Relaxed crystal structures

CsLiCl2 (P4/nmm), relaxed in PBE0:
{"group": "P4/nmm", "origin": 2, "cell": {"a": 4.92, "c": 9.56}, "sites": [["Cs", "2c", 0.25, 0.25, 0.8029], ["Li", "2c", 0.25, 0.25, 0.4187], ["Cl", "2c", 0.25, 0.25, 0.1738], ["Cl", "2b", 0.75, 0.25, 0.5]]}

RbLiCl2 (P3121), relaxed in PBE0:
{"group": "P3_121", "cell": {"a": 7.167, "c": 8.039}, "sites": [["Rb", "3b", 0.3511, 0, "5/6"], ["Li", "3a", 0.4462, 0, "1/3"], ["Cl", "6c", 0.4218, 0.278, 0.204]]}

Li2BaCl4 (I422), relaxed in PBE0:
{"group": "I422", "cell": {"a": 7.529, "c": 6.213}, "sites": [["Ba", "2a", 0, 0, 0], ["Li", "4c", 0, 0.5, 0], ["Cl", "8j", 0.1657, 0.6657, 0.25]]}

LiCl (P42/mnm), relaxed in PBE0:
{"group": "P4_2/mnm", "cell": {"a": 6.608, "c": 3.93}, "sites": [["Li", "4g", 0.329, 0.671, 0], ["Cl", "4f", 0.3098, 0.3098, 0]]}

CsLiCl2 (P3121), relaxed in PBE0:
{"group": "P3_121", "cell": {"a": 7.278, "c": 8.474}, "sites": [["Cs", "3b", 0.3595, 0, "5/6"], ["Li", "3a", 0.4526, 0, "1/3"], ["Cl", "6c", 0.4339, 0.2702, 0.1939]]}

RbLiCl2 (Cmcm), relaxed in PBE0:
{"group": "Cmcm", "cell": {"a": 4.15, "b": 14.48, "c": 7.254}, "sites": [["Rb", "4c", 0, 0.3704, 0.25], ["Li", "4c", 0, 0.1029, 0.25], ["Cl", "4a", 0, 0, 0], ["Cl", "4c", 0, 0.6883, 0.25]]}

Cs2LiCl3 (Pnma), relaxed in PBE0:
{"group": "Pnma", "cell": {"a": 13.306, "b": 4.474, "c": 13.722}, "sites": [["Cs", "4c", 0.1681, 0.25, 0.4702], ["Cs", "4c", 0.5129, 0.25, 0.6695], ["Li", "4c", 0.2569, 0.25, 0.1882], ["Cl", "4c", 0.1481, 0.25, 0.0543], ["Cl", "4c", 0.4274, 0.25, 0.1427], ["Cl", "4c", 0.271, 0.25, 0.7713]]}

RbLiCl2 (C2/c), relaxed in PBE0:
{"group": "C2/c", "cell": {"a": 7.192, "b": 13.342, "c": 9.525, "beta": 97.86}, "sites": [["Rb", "8f", 0.229, 0.0923, 0.4346], ["Li", "8f", 0.2382, 0.1995, 0.8647], ["Cl", "4e", 0, 0.2976, 0.25], ["Cl", "4e", 0, 0.9017, 0.25], ["Cl", "8f", 0.1854, 0.3707, 0.9102]]}

RbLiCl2 (P41212), relaxed in PBE0:
{"group": "P4_12_12", "cell": {"a": 6.551, "c": 10.696}, "sites": [["Rb", "4a", 0.7521, 0.7521, 0], ["Li", "4a", 0.3051, 0.3051, 0], ["Cl", "8b", 0.2429, 0.1578, 0.2023]]}
